Relaxed structures from a DFT study of randomly placed Al vacancies in PdAl (P213); 6.2 per 100 lattice sites, or 12% of the Al sites

They can include metastable forms, forms that only their symmetry keeps from distorting, and reference structures, such as a clean host or a free molecule. Many lattices were held, and may come from another functional. Learned potentials proposed many of the starting structures, and made any amorphous part.

A periodic cell (84 Al and 96 Pd atoms), relaxed in PBEsol with the lattice free:
180
Lattice="-0.0068 -9.6061 -9.6286 0.0001 -9.6171 9.6395 -14.4036 -0.005 -0.0051" pbc="T T T"
Al -11.248 -8.858 -7.961
Al -1.732 -8.81 -7.967
Pd -5.534 -11.283 -7.925
Pd -0.737 -11.267 -7.908
Al -6.418 -8.852 -7.95
Pd -12.726 -10.311 -6.483
Pd -7.931 -10.345 -6.521
Pd -3.2 -10.27 -6.495
Al -8.839 -7.969 -6.467
Al -13.693 -7.921 -6.456
Al -13.645 -12.755 -6.445
Al -4.106 -12.767 -6.446
Al -10.322 -10.41 -5.562
Al -0.813 -10.31 -5.559
Pd -1.76 -7.887 -5.552
Pd -11.252 -12.76 -5.509
Pd -6.51 -12.742 -5.543
Pd -1.713 -12.709 -5.514
Al -5.578 -10.341 -5.483
Pd -6.45 -7.957 -5.54
Pd -11.281 -7.94 -5.514
Al -5.473 -5.649 -5.541
Pd -13.702 -13.726 -4.066
Pd -8.887 -13.694 -4.08
Pd -4.12 -13.693 -4.118
Al -12.741 -11.323 -4.054
Al -7.97 -11.315 -4.078
Al -3.233 -11.228 -4.06
Pd -13.698 -8.906 -4.105
Pd -8.842 -8.938 -4.09
Pd -4.115 -8.796 -4.114
Al -7.909 -6.512 -4.06
Al -12.762 -6.44 -4.077
Pd -8.843 -4.123 -4.11
Pd -4.047 -4.138 -4.107
Al -6.469 -13.764 -3.247
Al -11.237 -8.901 -3.154
Al -1.724 -8.838 -3.184
Pd -0.74 -6.521 -3.156
Al -11.235 -4.051 -3.183
Al -6.433 -4.071 -3.168
Al -1.661 -4.092 -3.175
Pd -5.512 -16.098 -3.116
Pd -0.728 -16.078 -3.108
Pd -10.284 -16.046 -3.144
Al -1.729 -13.644 -3.136
Pd -5.567 -11.361 -3.113
Pd -10.35 -11.336 -3.12
Pd -0.743 -11.298 -3.132
Pd -10.302 -6.521 -3.114
Pd -5.557 -6.532 -3.134
Pd -7.917 -15.163 -1.705
Pd -12.719 -15.108 -1.708
Pd -3.156 -15.113 -1.696
Al -13.637 -12.75 -1.652
Al -8.88 -12.804 -1.682
Pd -12.712 -10.353 -1.695
Pd -7.91 -10.359 -1.712
Pd -3.151 -10.352 -1.709
Al -13.678 -7.971 -1.669
Al -8.815 -7.999 -1.677
Al -4.09 -7.989 -1.702
Pd -3.127 -5.587 -1.728
Pd -12.701 -5.518 -1.689
Pd -7.908 -5.534 -1.672
Al -4.055 -3.176 -1.676
Al -13.66 -3.149 -1.671
Al -8.836 -3.138 -1.691
Al -13.659 -17.547 -1.646
Al -5.514 -15.167 -0.791
Al -10.375 -15.12 -0.781
Pd -6.494 -12.749 -0.758
Al -5.55 -10.391 -0.778
Al -0.766 -5.575 -0.76
Pd -11.27 -17.515 -0.708
Pd -6.483 -17.519 -0.733
Pd -1.714 -17.511 -0.744
Al -0.772 -15.126 -0.745
Pd -11.312 -12.73 -0.694
Pd -1.723 -12.731 -0.735
Al -10.368 -10.392 -0.736
Al -0.733 -10.399 -0.729
Pd -6.502 -7.961 -0.7
Pd -1.706 -7.953 -0.697
Pd -11.294 -7.94 -0.724
Al -10.331 -5.567 -0.721
Al -5.531 -5.597 -0.741
Pd -11.285 -3.115 -0.718
Pd -6.482 -3.128 -0.703
Pd -1.697 -3.122 -0.706
Pd -13.7 -18.487 0.741
Pd -8.884 -18.509 0.715
Pd -4.112 -18.451 0.68
Al -7.942 -16.073 0.734
Al -3.182 -16.06 0.733
Pd -13.713 -13.666 0.692
Pd -8.91 -13.706 0.738
Pd -4.101 -13.65 0.677
Al -7.922 -11.281 0.735
Al -3.145 -11.274 0.744
Pd -13.667 -8.939 0.701
Pd -8.888 -8.909 0.722
Pd -4.099 -8.908 0.74
Pd -13.703 -4.106 0.717
Pd -8.907 -4.079 0.74
Pd -4.103 -4.081 0.733
Al -7.96 -1.675 0.748
Al -3.163 -1.609 0.747
Al -12.744 -16.023 0.753
Al -12.755 -6.488 0.754
Al -3.164 -6.458 0.761
Al -7.925 -6.447 0.82
Al -12.757 -1.651 0.752
Pd -10.315 -16.091 1.703
Pd -5.499 -16.118 1.7
Pd -0.729 -16.088 1.68
Al -6.445 -13.672 1.656
Al -1.663 -13.661 1.676
Al -11.346 -13.593 1.667
Pd -10.287 -11.313 1.687
Pd -5.519 -11.287 1.726
Pd -0.685 -11.33 1.676
Al -11.282 -8.93 1.656
Al -1.627 -8.897 1.68
Al -6.455 -8.824 1.701
Pd -10.312 -6.523 1.717
Pd -0.72 -6.495 1.713
Al -6.501 -4.065 1.719
Al -11.242 -4.049 1.694
Al -1.668 -4.047 1.679
Pd -10.307 -1.697 1.691
Pd -5.514 -6.431 1.763
Pd -7.892 -15.151 3.135
Pd -3.107 -15.165 3.11
Pd -12.759 -15.095 3.134
Pd -12.721 -10.438 3.064
Pd -7.889 -10.347 3.128
Pd -3.141 -10.319 3.146
Al -13.63 -8.025 3.136
Pd -12.713 -5.532 3.131
Al -8.833 -12.755 3.196
Al -4.05 -12.798 3.162
Al -8.799 -7.925 3.202
Al -4.065 -7.917 3.205
Pd -7.902 -5.497 3.249
Pd -3.12 -5.496 3.16
Al -0.714 -10.384 4.037
Al -10.361 -15.162 4.072
Al -0.766 -15.153 4.081
Pd -11.27 -12.731 4.081
Pd -6.479 -12.747 4.126
Pd -1.663 -12.712 4.077
Al -10.32 -10.369 4.068
Al -5.602 -10.344 4.132
Pd -11.259 -7.924 4.105
Pd -6.455 -7.863 4.145
Pd -1.68 -7.919 4.124
Al -10.303 -5.527 4.083
Al -0.747 -5.542 4.084
Pd -13.69 -13.678 5.523
Al -12.75 -11.284 5.521
Pd -13.673 -8.907 5.535
Pd -8.828 -8.921 5.507
Al -3.164 -11.29 5.565
Pd -4.104 -8.881 5.571
Al -3.203 -6.455 5.593
Al -12.703 -6.441 5.578
Pd -10.291 -11.298 6.467
Pd -5.533 -11.318 6.501
Pd -0.724 -11.302 6.509
Al -11.196 -8.842 6.482
Al -6.461 -8.843 6.48
Al -1.675 -8.85 6.501
Pd -12.722 -10.315 7.938
Pd -7.904 -10.35 7.92
Pd -3.132 -10.335 7.935
Al -8.828 -7.956 7.91
Al -10.33 -10.367 8.857
Al -5.53 -10.337 8.873
Al -0.773 -10.339 8.899

A periodic cell (84 Al and 96 Pd atoms), relaxed in PBEsol with the lattice free:
180
Lattice="4.8059 -9.6071 4.7961 14.4189 4.8094 0.0105 0.0053 4.8247 14.4254" pbc="T T T"
Pd 5.535 0.728 0.709
Al 11.253 3.175 0.727
Pd 4.09 -1.676 1.694
Al 7.973 0.728 1.681
Al 12.744 0.738 1.684
Al 3.154 0.78 1.663
Pd 13.678 3.129 1.705
Pd 8.884 3.154 1.683
Al 5.578 -3.147 3.14
Pd 1.668 -0.711 3.126
Pd 6.484 -0.686 3.141
Pd 11.241 -0.723 3.124
Pd 16.09 -0.717 3.129
Pd 11.253 4.109 3.148
Al 5.537 1.734 3.162
Al 10.334 1.666 3.192
Al 15.143 1.656 3.192
Al 8.89 -5.453 3.946
Al 4.066 -5.549 4.04
Pd 12.69 -3.104 4.029
Pd 3.115 -3.091 4.099
Pd 7.91 -3.096 4.071
Pd 17.503 -3.115 4.079
Al 4.05 -0.714 4.074
Al 8.851 -0.738 4.112
Al 13.638 -0.733 4.082
Pd 3.148 1.726 4.099
Pd 7.904 1.679 4.102
Pd 12.71 1.669 4.134
Al 13.639 4.045 4.113
Al 8.763 4.095 4.069
Pd 10.316 -4.027 5.423
Pd 5.506 -8.887 5.501
Al 6.478 -6.433 5.546
Al 11.256 -6.398 5.521
Pd 5.524 -4.08 5.534
Pd 15.087 -4.07 5.537
Pd 0.71 0.745 5.53
Pd 5.538 0.725 5.531
Al 6.437 3.195 5.517
Al 1.619 -1.652 5.605
Al 6.522 -1.633 5.574
Al 11.258 -1.63 5.56
Al 16.051 -1.635 5.559
Pd 10.304 0.711 5.558
Pd 15.085 0.734 5.595
Al 11.247 3.126 5.61
Pd 8.913 -6.442 6.437
Pd 4.082 -6.474 6.493
Al 8.05 -4.054 6.501
Al 3.127 -4.029 6.473
Al 12.673 -3.996 6.464
Al 17.547 -4.042 6.465
Pd 4.121 -1.681 6.497
Pd 8.925 -1.709 6.518
Pd 13.657 -1.649 6.512
Al 3.155 0.76 6.472
Pd 4.124 3.145 6.489
Pd 8.835 3.097 6.499
Al 12.766 5.553 6.534
Pd 13.654 3.159 6.562
Pd 6.52 -5.492 7.936
Pd 11.175 -5.398 7.913
Pd 6.574 -0.681 7.913
Pd 11.305 -0.688 7.875
Pd 16.093 -0.69 7.941
Al 10.357 1.624 7.94
Al 5.619 1.659 7.919
Pd 6.509 4.106 7.927
Al 5.568 -7.927 7.95
Al 5.603 -3.123 7.965
Al 15.101 -3.117 7.985
Pd 1.715 -0.69 7.966
Al 0.716 1.645 8.001
Al 15.148 1.745 8.016
Pd 11.3 4.088 7.975
Al 4.064 -5.535 8.873
Pd 3.114 -3.075 8.916
Pd 7.996 -3.118 8.896
Pd 12.649 -3.058 8.863
Pd 17.528 -3.113 8.908
Al 8.995 -0.82 8.862
Al 4.075 -0.734 8.865
Al 13.621 -0.708 8.857
Pd 3.133 1.712 8.901
Pd 7.959 1.658 8.916
Pd 12.731 1.677 8.862
Al 4.071 4.081 8.876
Al 8.881 4.056 8.866
Pd 12.725 6.525 8.937
Al 6.501 -6.42 10.34
Pd 5.538 -4.067 10.33
Pd 15.124 -4.089 10.339
Pd 10.331 -4.042 10.27
Al 6.529 -1.648 10.344
Pd 5.561 0.726 10.313
Pd 10.38 0.715 10.348
Pd 15.143 0.73 10.318
Pd 10.36 5.521 10.314
Pd 15.163 5.474 10.323
Al 16.075 -1.645 10.376
Al 1.609 3.139 10.36
Al 6.489 3.167 10.363
Al 11.34 3.155 10.351
Al 8.005 -4.052 11.24
Al 12.724 -4.01 11.222
Al 3.143 0.707 11.239
Pd 13.774 3.133 11.224
Al 12.783 5.549 11.234
Pd 4.138 -1.685 11.266
Pd 8.944 -1.656 11.294
Pd 13.696 -1.688 11.281
Pd 18.515 -1.664 11.331
Al 12.765 0.74 11.251
Al 8 0.76 11.281
Al 17.56 0.796 11.276
Pd 4.091 3.114 11.308
Pd 8.941 3.128 11.322
Al 7.969 5.581 11.264
Pd 13.655 7.917 11.331
Pd 6.489 -5.499 12.723
Al 10.413 -3.098 12.707
Pd 6.53 -0.691 12.743
Pd 11.358 -0.724 12.75
Pd 16.113 -0.705 12.739
Al 15.192 1.684 12.742
Pd 1.682 4.092 12.724
Pd 6.519 4.105 12.743
Pd 11.308 4.085 12.732
Pd 16.128 4.069 12.725
Al 15.147 6.45 12.748
Al 10.39 6.5 12.711
Al 5.555 -3.135 12.784
Al 15.175 -3.12 12.787
Al 10.363 1.609 12.841
Al 5.569 1.666 12.78
Al 13.698 4.064 13.62
Pd 7.957 -3.08 13.685
Pd 12.73 -3.104 13.701
Al 13.706 -0.768 13.71
Al 4.073 -0.743 13.67
Al 8.946 -0.723 13.724
Pd 3.099 1.698 13.692
Pd 12.75 1.684 13.703
Pd 17.55 1.687 13.714
Al 8.88 4.031 13.713
Al 4.068 4.084 13.682
Pd 7.949 6.5 13.732
Pd 12.727 6.503 13.719
Al 13.647 8.904 13.65
Al 18.409 -0.727 13.76
Pd 7.943 1.648 13.757
Pd 10.363 -4.051 15.093
Pd 15.193 0.674 15.142
Pd 10.34 5.544 15.137
Pd 5.497 -4.081 15.16
Al 6.475 -1.62 15.178
Pd 5.531 0.72 15.153
Al 6.498 3.134 15.213
Al 11.248 3.118 15.216
Al 16.089 3.112 15.185
Al 1.639 3.157 15.175
Pd 15.121 5.519 15.161
Pd 10.302 0.733 15.283
Al 7.964 -4.032 16.055
Pd 4.068 -1.684 16.103
Pd 8.89 -1.65 16.077
Pd 13.704 -1.695 16.065
Al 12.761 0.719 16.054
Al 3.156 0.762 16.08
Pd 13.702 3.127 16.102
Pd 8.894 3.104 16.166
Al 5.529 -3.136 17.545
Al 10.383 -3.103 17.519
Pd 6.517 -0.668 17.525
Pd 11.291 -0.742 17.486
Pd 16.107 -0.711 17.499
Al 15.179 1.644 17.545
Al 13.662 -0.713 18.425
Pd 7.938 -3.069 18.489

A periodic cell (84 Al and 96 Pd atoms), relaxed in PBEsol with the lattice free:
180
Lattice="-0.0001 -9.634 -9.6202 0.0047 -9.6197 9.6059 -14.3973 -4.81 -0.0072" pbc="T T T"
Pd -13.681 -13.771 -8.898
Al -3.204 -11.317 -8.919
Al -1.675 -8.869 -7.975
Pd -5.572 -11.331 -7.937
Pd -0.728 -11.336 -7.945
Pd -12.68 -15.153 -6.522
Pd -7.916 -15.157 -6.521
Al -13.632 -12.799 -6.509
Al -8.864 -12.836 -6.519
Al -4.106 -12.804 -6.482
Pd -7.907 -10.373 -6.501
Pd -3.127 -10.366 -6.524
Al -4.061 -7.945 -6.505
Al -10.317 -15.188 -5.607
Al -5.576 -15.178 -5.583
Al -10.341 -10.403 -5.552
Al -5.547 -10.391 -5.558
Al -0.745 -10.379 -5.581
Pd -11.301 -12.769 -5.542
Pd -6.52 -12.77 -5.52
Pd -1.696 -12.762 -5.546
Pd -6.437 -7.915 -5.528
Pd -1.695 -7.93 -5.53
Pd -13.682 -18.54 -4.101
Al -7.973 -16.154 -4.087
Al -12.703 -16.114 -4.083
Pd -13.673 -13.745 -4.117
Pd -8.883 -13.727 -4.092
Pd -4.116 -13.714 -4.091
Pd -13.711 -8.92 -4.071
Pd -8.875 -8.903 -4.1
Pd -4.091 -8.912 -4.108
Al -3.169 -6.422 -4.092
Al -3.16 -16.095 -4.039
Al -12.745 -11.284 -4.049
Al -7.943 -11.294 -4.032
Al -3.157 -11.31 -4.046
Al -11.169 -18.5 -3.152
Al -11.232 -13.668 -3.164
Al -1.656 -8.886 -3.153
Pd -10.283 -16.134 -3.124
Pd -5.531 -16.136 -3.137
Pd -0.711 -16.132 -3.116
Al -6.44 -13.676 -3.117
Al -1.702 -13.69 -3.135
Pd -10.302 -11.279 -3.082
Pd -5.498 -11.334 -3.097
Pd -0.7 -11.325 -3.134
Al -11.25 -8.889 -3.129
Al -6.456 -8.878 -3.14
Pd -5.5 -6.482 -3.134
Pd -0.758 -6.503 -3.11
Pd -12.709 -19.952 -1.692
Pd -7.948 -19.98 -1.731
Al -13.636 -17.59 -1.656
Al -4.056 -17.569 -1.655
Pd -7.914 -15.165 -1.723
Pd -3.137 -15.153 -1.656
Pd -12.693 -15.149 -1.7
Al -13.632 -12.755 -1.678
Pd -12.706 -10.335 -1.673
Pd -7.886 -10.339 -1.657
Pd -3.142 -10.336 -1.713
Al -13.691 -7.983 -1.672
Al -4.032 -7.936 -1.688
Pd -7.919 -5.526 -1.684
Pd -3.152 -5.461 -1.732
Al -8.837 -12.726 -1.595
Al -8.873 -8.008 -1.629
Al -10.322 -19.997 -0.788
Al -5.571 -20.01 -0.775
Pd -6.512 -17.578 -0.79
Al -10.296 -15.192 -0.766
Al -5.53 -15.175 -0.759
Al -0.763 -10.376 -0.764
Al -5.536 -5.511 -0.766
Al -0.775 -5.513 -0.799
Pd -1.76 -3.127 -0.787
Pd -11.252 -17.549 -0.737
Pd -1.699 -17.55 -0.717
Al -0.794 -15.192 -0.731
Pd -11.242 -12.738 -0.726
Pd -6.487 -12.736 -0.707
Pd -1.702 -12.748 -0.749
Al -5.56 -10.407 -0.744
Pd -11.27 -7.946 -0.697
Pd -6.474 -7.915 -0.714
Pd -1.677 -7.918 -0.709
Al -10.35 -5.544 -0.682
Pd -6.436 -3.128 -0.721
Al -12.732 -20.965 0.749
Al -7.943 -20.932 0.705
Pd -13.684 -18.559 0.725
Pd -8.867 -18.507 0.675
Pd -4.061 -18.524 0.668
Al -12.738 -16.108 0.73
Al -7.925 -16.106 0.712
Pd -13.675 -13.717 0.691
Pd -8.823 -13.72 0.71
Pd -4.064 -13.708 0.692
Al -12.679 -11.258 0.716
Al -3.192 -11.304 0.711
Pd -8.842 -8.95 0.681
Pd -13.668 -8.909 0.703
Pd -4.099 -8.896 0.693
Al -3.172 -6.415 0.707
Pd -8.848 -4.12 0.729
Pd -4.141 -4.059 0.738
Al -12.697 -6.462 0.763
Al -7.969 -6.499 0.785
Al -11.222 -18.521 1.639
Al -6.438 -18.468 1.623
Pd -5.476 -16.096 1.617
Al -1.693 -13.733 1.628
Al -11.212 -13.647 1.631
Pd -10.21 -11.272 1.6
Al -11.165 -8.869 1.639
Al -1.685 -4.055 1.595
Pd -10.316 -20.966 1.656
Pd -0.729 -16.153 1.672
Pd -10.307 -16.124 1.675
Al -6.406 -13.695 1.665
Pd -5.553 -11.307 1.686
Pd -0.73 -11.333 1.673
Al -6.516 -8.884 1.656
Al -1.663 -8.882 1.663
Pd -10.3 -6.523 1.707
Pd -5.543 -6.497 1.688
Pd -0.704 -6.494 1.666
Pd -12.709 -19.965 3.115
Al -8.804 -17.59 3.125
Pd -3.161 -15.165 3.098
Pd -12.687 -15.135 3.099
Pd -7.879 -15.141 3.115
Al -13.642 -12.767 3.134
Al -8.782 -12.708 3.109
Pd -3.137 -10.353 3.122
Pd -12.673 -10.326 3.102
Pd -7.926 -10.317 3.122
Al -13.624 -7.951 3.137
Al -4.077 -7.966 3.147
Pd -3.116 -5.535 3.112
Al -13.659 -17.585 3.169
Al -4.094 -12.812 3.154
Al -10.273 -10.346 4.019
Al -0.734 -5.555 4.047
Pd -11.255 -17.543 4.081
Al -10.305 -15.164 4.062
Al -0.788 -15.166 4.069
Pd -1.718 -12.78 4.072
Pd -11.242 -12.725 4.072
Pd -6.472 -12.745 4.105
Al -5.606 -10.408 4.099
Al -0.764 -10.398 4.063
Pd -6.51 -7.957 4.057
Pd -11.245 -7.924 4.073
Pd -1.69 -7.929 4.096
Al -12.753 -16.106 5.548
Al -7.906 -16.052 5.519
Pd -13.681 -13.713 5.508
Pd -8.836 -13.673 5.484
Pd -4.134 -13.735 5.497
Al -12.712 -11.269 5.55
Pd -8.843 -8.919 5.494
Pd -4.084 -8.943 5.519
Al -3.154 -11.419 5.647
Pd -10.253 -11.299 6.425
Al -6.481 -8.905 6.444
Pd -10.299 -16.122 6.506
Al -11.218 -13.671 6.458
Al -6.421 -13.676 6.451
Pd -5.512 -11.338 6.491
Pd -0.745 -11.321 6.496
Al -1.664 -8.888 6.467
Pd -12.706 -15.138 7.92
Pd -3.143 -10.333 7.915
Al -13.64 -12.765 7.973
Al -8.804 -12.75 7.95
Pd -11.253 -12.756 8.899
Al -0.765 -10.381 8.858
